Relaxed crystal structures

CaZr5C3 (P4/mmm), relaxed in r2SCAN:
{"group": "P4/mmm", "cell": {"a": 3.329, "c": 14.488}, "sites": [["Ca", "1a", 0, 0, 0], ["Zr", "1d", 0.5, 0.5, 0.5], ["Zr", "2g", 0, 0, 0.3428], ["Zr", "2h", 0.5, 0.5, 0.1811], ["C", "1b", 0, 0, 0.5], ["C", "2g", 0, 0, 0.1809]]}

CaZr5C3 (P3m1), relaxed in r2SCAN:
{"group": "P3m1", "cell": {"a": 3.376, "c": 16.694}, "sites": [["Ca", "1a", 0, 0, 0], ["Zr", "1b", "1/3", "2/3", 0.1854], ["C", "1a", 0, 0, 0.2576], ["Zr", "1c", "2/3", "1/3", 0.333], ["Zr", "1a", 0, 0, 0.5067], ["C", "1c", "2/3", "1/3", 0.5761], ["Zr", "1b", "1/3", "2/3", 0.66], ["C", "1a", 0, 0, 0.7453], ["Zr", "1c", "2/3", "1/3", 0.8131]]}

CaZr5C3 (Cm), relaxed in r2SCAN:
{"group": "Cm", "cell": {"a": 5.863, "b": 10.137, "c": 5.874, "beta": 109.5}, "sites": [["Ca", "2a", 0.253, 0, 0.26], ["Zr", "2a", 0.7729, 0, 0.7695], ["Zr", "4b", 0.2337, 0.335, 0.2136], ["Zr", "4b", 0.7434, 0.336, 0.7696], ["C", "2a", 0.504, 0, -0.0233], ["C", "4b", 0.9854, 0.1742, -0.0115]]}

CaZr5C3 (P-3m1), relaxed in r2SCAN:
{"group": "P-3m1", "cell": {"a": 6.73, "c": 33.515}, "sites": [["C", "1a", 0, 0, 0], ["C", "3e", 0.5, 0, 0], ["Zr", "2d", "1/3", "2/3", 0.0372], ["Zr", "6i", 0.8286, 0.1714, 0.0383], ["C", "2d", "2/3", "1/3", 0.0808], ["Zr", "2c", 0, 0, 0.1242], ["Zr", "6i", 0.5047, 0.4953, 0.1232], ["C", "2d", "1/3", "2/3", 0.1616], ["C", "6i", 0.8334, 0.1666, 0.1614], ["Zr", "2d", "2/3", "1/3", 0.1987], ["Zr", "6i", 0.1619, 0.8381, 0.1997], ["C", "2c", 0, 0, 0.2419], ["Zr", "2d", "1/3", "2/3", 0.2864], ["Zr", "6i", 0.8391, 0.1609, 0.2842], ["C", "2d", "2/3", "1/3", 0.323], ["C", "6i", 0.1673, 0.8327, 0.3235], ["Zr", "2c", 0, 0, 0.3602], ["Zr", "6i", 0.5021, 0.4979, 0.3592], ["Ca", "2d", "2/3", "1/3", 0.4503], ["Ca", "6i", 0.1666, 0.8334, 0.4498]]}

CaZr5C3 (P-3), relaxed in r2SCAN:
{"group": "P-3", "cell": {"a": 6.663, "c": 37.042}, "sites": [["C", "1a", 0, 0, 0], ["C", "3e", 0.5, 0, 0], ["Zr", "2d", "1/3", "2/3", 0.0338], ["Zr", "6g", 0.8292, 0.1709, 0.0349], ["C", "2d", "2/3", "1/3", 0.0735], ["Zr", "2c", 0, 0, 0.1131], ["Zr", "6g", 0.5041, 0.4959, 0.112], ["C", "2d", "1/3", "2/3", 0.147], ["C", "6g", 0.8333, 0.1667, 0.1468], ["Zr", "2d", "2/3", "1/3", 0.1807], ["Zr", "6g", 0.1624, 0.8375, 0.1817], ["C", "2c", 0, 0, 0.2201], ["Zr", "2d", "1/3", "2/3", 0.2605], ["Zr", "6g", 0.8386, 0.1614, 0.2585], ["C", "2d", "2/3", "1/3", 0.2938], ["C", "6g", 0.1682, 0.8343, 0.2943], ["Zr", "2c", 0, 0, 0.3281], ["Zr", "6g", 0.4977, 0.4943, 0.3268], ["Ca", "6g", 0.3303, -0.0005, 0.412], ["Ca", "2d", "1/3", "2/3", 0.5]]}

CaZr5C3 (P2/c), relaxed in r2SCAN:
{"group": "P2/c", "cell": {"a": 5.795, "b": 42.424, "c": 5.792, "beta": 109.27}, "sites": [["Zr", "4g", 0.2667, 0.0212, -0.0016], ["Zr", "4g", 0.7383, 0.0589, -0.0116], ["Zr", "4g", 0.2515, 0.0965, -0.0167], ["Zr", "4g", 0.7515, 0.1388, -0.0166], ["Zr", "4g", 0.2383, 0.1764, -0.0116], ["Zr", "4g", 0.7665, 0.2142, -0.0017], ["Zr", "4g", 0.2331, 0.2566, 0.0021], ["Zr", "4g", 0.7615, 0.2948, 0.0158], ["Zr", "4g", 0.2429, 0.3313, 0.0071], ["Zr", "4g", 0.7532, 0.3701, 0.0023], ["Ca", "4g", 0.2531, 0.4162, -0.0026], ["Ca", "4g", 0.751, 0.4715, -0.0001], ["C", "2f", 0.5, 0.0199, 0.75], ["C", "2e", 0, 0.0589, 0.75], ["C", "2f", 0.5, 0.0588, 0.25], ["C", "2f", 0.5, 0.0977, 0.75], ["C", "2e", 0, 0.1376, 0.75], ["C", "2e", 0, 0.1766, 0.25], ["C", "2f", 0.5, 0.1764, 0.75], ["C", "2e", 0, 0.2153, 0.75], ["C", "2e", 0, 0.2551, 0.25], ["C", "2e", 0, 0.2937, 0.75], ["C", "2f", 0.5, 0.2935, 0.25], ["C", "2e", 0, 0.3344, 0.25]]}

CaZr5C3 (P21/m), relaxed in r2SCAN:
{"group": "P2_1/m", "cell": {"a": 5.75, "b": 3.37, "c": 70.244, "beta": 89.69}, "sites": [["Zr", "2e", 0.5713, 0.25, 0.0189], ["Zr", "2e", 0.0929, 0.75, 0.0179], ["Zr", "2e", 0.2619, 0.25, 0.0572], ["Zr", "2e", 0.7283, 0.75, 0.0588], ["Zr", "2e", 0.8938, 0.25, 0.0969], ["Zr", "2e", 0.4273, 0.75, 0.0963], ["Zr", "2e", 0.5929, 0.25, 0.1344], ["Zr", "2e", 0.0592, 0.75, 0.136], ["Zr", "2e", 0.2286, 0.25, 0.1753], ["Zr", "2e", 0.7504, 0.75, 0.1743], ["Zr", "2e", 0.8929, 0.25, 0.2122], ["Zr", "2e", 0.4147, 0.75, 0.2112], ["Zr", "2e", 0.5813, 0.25, 0.2504], ["Zr", "2e", 0.0479, 0.75, 0.2519], ["Zr", "2e", 0.212, 0.25, 0.2907], ["Zr", "2e", 0.7466, 0.75, 0.2892], ["Zr", "2e", 0.8995, 0.25, 0.3289], ["Zr", "2e", 0.3816, 0.75, 0.3295], ["Zr", "2e", 0.5569, 0.25, 0.3653], ["Zr", "2e", 0.0541, 0.75, 0.3655], ["C", "2e", 0.2475, 0.25, 0.0001], ["C", "2e", 0.4106, 0.75, 0.0392], ["C", "2e", 0.5754, 0.25, 0.0772], ["C", "2e", 0.7455, 0.75, 0.116], ["C", "2e", 0.9109, 0.25, 0.154], ["C", "2e", 0.569, 0.25, 0.1933], ["C", "2e", 0.0739, 0.75, 0.1931], ["C", "2e", 0.7321, 0.75, 0.2324], ["C", "2e", 0.8967, 0.25, 0.2705], ["C", "2e", 0.061, 0.75, 0.3086], ["C", "2e", 0.2228, 0.25, 0.3482], ["C", "2e", 0.7192, 0.75, 0.3486], ["Ca", "2e", 0.2526, 0.25, 0.4067], ["Ca", "2e", 0.75, 0.75, 0.4303], ["Ca", "2e", 0.2504, 0.25, 0.459], ["Ca", "2e", 0.7502, 0.75, 0.4863]]}

CaZr5C3 (P1), relaxed in r2SCAN:
{"group": "P1", "cell": {"a": 5.831, "b": 5.827, "c": 33.592, "alpha": 86.66, "beta": 91.67, "gamma": 120}, "sites": [["Zr", "1a", 0.3333, 0, 0], ["Zr", "1a", 0.6669, 0.6665, 0.0018], ["Zr", "1a", -0.0002, 0.3325, 0.0018], ["C", "1a", 0.0001, -0.0124, 0.0372], ["C", "1a", 0.3332, 0.6544, 0.0372], ["C", "1a", 0.6664, 0.3208, 0.0372], ["Zr", "1a", 0.6519, -0.0256, 0.0763], ["Zr", "1a", 0.0136, 0.6546, 0.0762], ["Zr", "1a", 0.3335, 0.2943, 0.0762], ["C", "1a", 0.3325, -0.0399, 0.119], ["Zr", "1a", 0.0114, -0.0537, 0.16], ["Zr", "1a", 0.33, 0.6267, 0.1616], ["Zr", "1a", 0.649, 0.2648, 0.1616], ["C", "1a", 0.6633, -0.067, 0.1995], ["C", "1a", -0.0023, 0.6018, 0.1995], ["C", "1a", 0.3289, 0.2642, 0.1995], ["Zr", "1a", 0.3152, -0.0803, 0.2389], ["Zr", "1a", 0.6776, 0.6011, 0.2374], ["Zr", "1a", -0.0034, 0.2394, 0.2374], ["C", "1a", -0.0058, -0.0942, 0.28], ["Zr", "1a", 0.6753, -0.1086, 0.3228], ["Zr", "1a", -0.0062, 0.5722, 0.323], ["Zr", "1a", 0.3129, 0.2105, 0.323], ["C", "1a", 0.3275, -0.1215, 0.3614], ["C", "1a", 0.6601, 0.5448, 0.3614], ["C", "1a", -0.0062, 0.2121, 0.3614], ["Zr", "1a", -0.0071, -0.1344, 0.3995], ["Zr", "1a", 0.3273, 0.5325, 0.3976], ["Zr", "1a", 0.6611, 0.2001, 0.3976], ["Zr", "1a", 0.3296, -0.1619, 0.4829], ["Zr", "1a", 0.6614, 0.5033, 0.4849], ["Zr", "1a", -0.0045, 0.1715, 0.4849], ["C", "1a", -0.0048, -0.1748, 0.5212], ["C", "1a", 0.3288, 0.4918, 0.5212], ["C", "1a", 0.6623, 0.1587, 0.5212], ["Zr", "1a", 0.6476, -0.1877, 0.5597], ["Zr", "1a", 0.0102, 0.4939, 0.5597], ["Zr", "1a", 0.3286, 0.1308, 0.5597], ["C", "1a", 0.3289, -0.202, 0.6023], ["Zr", "1a", 0.0099, -0.2162, 0.6446], ["Zr", "1a", 0.3287, 0.4648, 0.6447], ["Zr", "1a", 0.6477, 0.1028, 0.6446], ["C", "1a", 0.6617, -0.2292, 0.6834], ["C", "1a", -0.0041, 0.4379, 0.6835], ["C", "1a", 0.3288, 0.1036, 0.6835], ["Zr", "1a", 0.3288, -0.2419, 0.7214], ["Zr", "1a", 0.6621, 0.4254, 0.7195], ["Zr", "1a", -0.0046, 0.0921, 0.7195], ["Ca", "1a", -0.0054, -0.2706, 0.811], ["Ca", "1a", 0.3287, 0.3955, 0.811], ["Ca", "1a", 0.6627, 0.0635, 0.811], ["Ca", "1a", 1.0002, 0.0303, 0.911], ["Ca", "1a", 0.3342, 0.6964, 0.9108], ["Ca", "1a", 0.6682, 0.3643, 0.911]]}

CaZr5C3 (C2/m), relaxed in r2SCAN:
{"group": "C2/m", "cell": {"a": 5.832, "b": 10.096, "c": 33.601, "beta": 90.1}, "sites": [["C", "2a", 0, 0, 0], ["Zr", "4i", 0.6815, 0, 0.0423], ["Zr", "8j", 0.6599, 0.3405, 0.0423], ["C", "4i", 0.3337, 0, 0.0814], ["C", "8j", 0.3345, 0.3337, 0.0814], ["Zr", "4i", 0.0012, 0, 0.1184], ["Zr", "8j", 0.0011, 0.3333, 0.1166], ["Ca", "4i", 0.3336, 0, 0.2097], ["Ca", "8j", 0.3335, 0.3327, 0.2097], ["Zr", "4i", 0.6675, 0, 0.3011], ["Zr", "8j", 0.6673, 0.3336, 0.3028], ["C", "4i", 0.3346, 0, 0.338], ["C", "8j", 0.3342, 0.3334, 0.338], ["Zr", "4i", -0.0133, 0, 0.3771], ["Zr", "8j", 0.0085, 0.3401, 0.3769], ["C", "4i", 0.6682, 0, 0.4197], ["Zr", "4i", 0.3478, 0, 0.4606], ["Zr", "8j", 0.3258, 0.3406, 0.4622], ["C", "2c", 0, 0, 0.5], ["C", "4h", 0, 0.3344, 0.5]]}

Zr5C3 (P21/m), relaxed in r2SCAN:
{"group": "P2_1/m", "cell": {"a": 5.742, "b": 3.348, "c": 13.731, "beta": 82.02}, "sites": [["Zr", "2e", 0.5402, 0.25, 0.0982], ["Zr", "2e", 0.0629, 0.75, 0.0929], ["Zr", "2e", 0.1664, 0.25, 0.296], ["Zr", "2e", 0.6313, 0.75, 0.3044], ["Zr", "2e", 0.7333, 0.25, 0.5016], ["C", "2e", 0.2473, 0.25, 0.0007], ["C", "2e", 0.3459, 0.75, 0.2026], ["C", "2e", 0.4471, 0.25, 0.3995]]}

CaZr5C3 (P21/m), relaxed in r2SCAN:
{"group": "P2_1/m", "cell": {"a": 5.77, "b": 3.368, "c": 69.534, "beta": 90.13}, "sites": [["Zr", "2e", 0.5726, 0.25, 0.0191], ["Zr", "2e", 0.0948, 0.75, 0.0181], ["Zr", "2e", 0.2682, 0.25, 0.0578], ["Zr", "2e", 0.7337, 0.75, 0.0593], ["Zr", "2e", 0.9039, 0.25, 0.0977], ["Zr", "2e", 0.4384, 0.75, 0.0973], ["Zr", "2e", 0.6085, 0.25, 0.1357], ["Zr", "2e", 0.074, 0.75, 0.1373], ["Zr", "2e", 0.2478, 0.25, 0.1769], ["Zr", "2e", 0.7701, 0.75, 0.1759], ["Zr", "2e", 0.9153, 0.25, 0.2142], ["Zr", "2e", 0.4377, 0.75, 0.2131], ["Zr", "2e", 0.6087, 0.25, 0.2528], ["Zr", "2e", 0.0742, 0.75, 0.2542], ["Zr", "2e", 0.2431, 0.25, 0.2935], ["Zr", "2e", 0.7788, 0.75, 0.292], ["Zr", "2e", 0.9353, 0.25, 0.332], ["Zr", "2e", 0.4152, 0.75, 0.3327], ["Zr", "2e", 0.5969, 0.25, 0.3681], ["Zr", "2e", 0.0907, 0.75, 0.3695], ["C", "2e", 0.2474, 0.25, 0.0001], ["C", "2e", 0.4143, 0.75, 0.0396], ["C", "2e", 0.5836, 0.25, 0.0779], ["C", "2e", 0.7586, 0.75, 0.1171], ["C", "2e", 0.9282, 0.25, 0.1555], ["C", "2e", 0.5899, 0.25, 0.1951], ["C", "2e", 0.0951, 0.75, 0.1949], ["C", "2e", 0.7568, 0.75, 0.2345], ["C", "2e", 0.9257, 0.25, 0.2731], ["C", "2e", 0.0948, 0.75, 0.3115], ["C", "2e", 0.2563, 0.25, 0.3519], ["C", "2e", 0.7589, 0.75, 0.3513], ["Ca", "2e", 0.2437, 0.25, 0.4289], ["Ca", "2e", 0.7416, 0.75, 0.4099], ["Ca", "2e", 0.7445, 0.25, 0.4596], ["Ca", "2e", 0.2473, 0.75, 0.4854]]}

CaZr5C3 (P-1), relaxed in r2SCAN:
{"group": "P-1", "cell": {"a": 6.672, "b": 6.666, "c": 37.04, "alpha": 89.7, "beta": 90.5, "gamma": 120.03}, "sites": [["C", "2i", 0.251, 0.002, 0.0003], ["C", "2i", 0.2524, 0.5, 0], ["Zr", "2i", 0.5864, 0.6695, 0.0331], ["Zr", "2i", 0.0794, 0.6553, 0.0353], ["Zr", "2i", 0.596, 0.1703, 0.0348], ["Zr", "2i", 0.0777, 0.1703, 0.0348], ["C", "2i", 0.92, 0.3328, 0.0735], ["Zr", "2i", 0.2532, -0.0046, 0.1139], ["Zr", "2i", 0.7606, 0.0103, 0.1116], ["Zr", "2i", 0.2438, 0.4953, 0.1121], ["Zr", "2i", 0.7624, 0.4953, 0.1121], ["C", "2i", 0.5888, 0.6633, 0.1466], ["C", "2i", 0.091, 0.6676, 0.1474], ["C", "2i", 0.5873, 0.1655, 0.1469], ["C", "2i", 0.0925, 0.1655, 0.1469], ["Zr", "2i", 0.9193, 0.3209, 0.1823], ["Zr", "2i", 0.4263, 0.3351, 0.18], ["Zr", "2i", 0.917, 0.8355, 0.1819], ["Zr", "2i", 0.4364, 0.8355, 0.1819], ["C", "2i", 0.7597, -0.0021, 0.2203], ["Zr", "2i", 0.6003, 0.6755, 0.2587], ["Zr", "2i", 0.0953, 0.6652, 0.2605], ["Zr", "2i", 0.6003, 0.1602, 0.2587], ["Zr", "2i", 0.0851, 0.1602, 0.2587], ["C", "2i", 0.9307, 0.3323, 0.2943], ["C", "2i", 0.4303, 0.3318, 0.294], ["C", "2i", 0.9297, 0.831, 0.2944], ["C", "2i", 0.4298, 0.8314, 0.2944], ["Zr", "2i", 0.2656, 0.0012, 0.3268], ["Zr", "2i", 0.7648, -0.002, 0.3279], ["Zr", "2i", 0.267, 0.4969, 0.3271], ["Zr", "2i", 0.7625, 0.4958, 0.3271], ["Ca", "2i", 0.2903, 0, 0.4157], ["Ca", "2i", 0.9582, 0.334, 0.4105], ["Ca", "2i", 0.6238, 0.6645, 0.4107], ["Ca", "2i", 0.3293, 0.6585, 0.5]]}
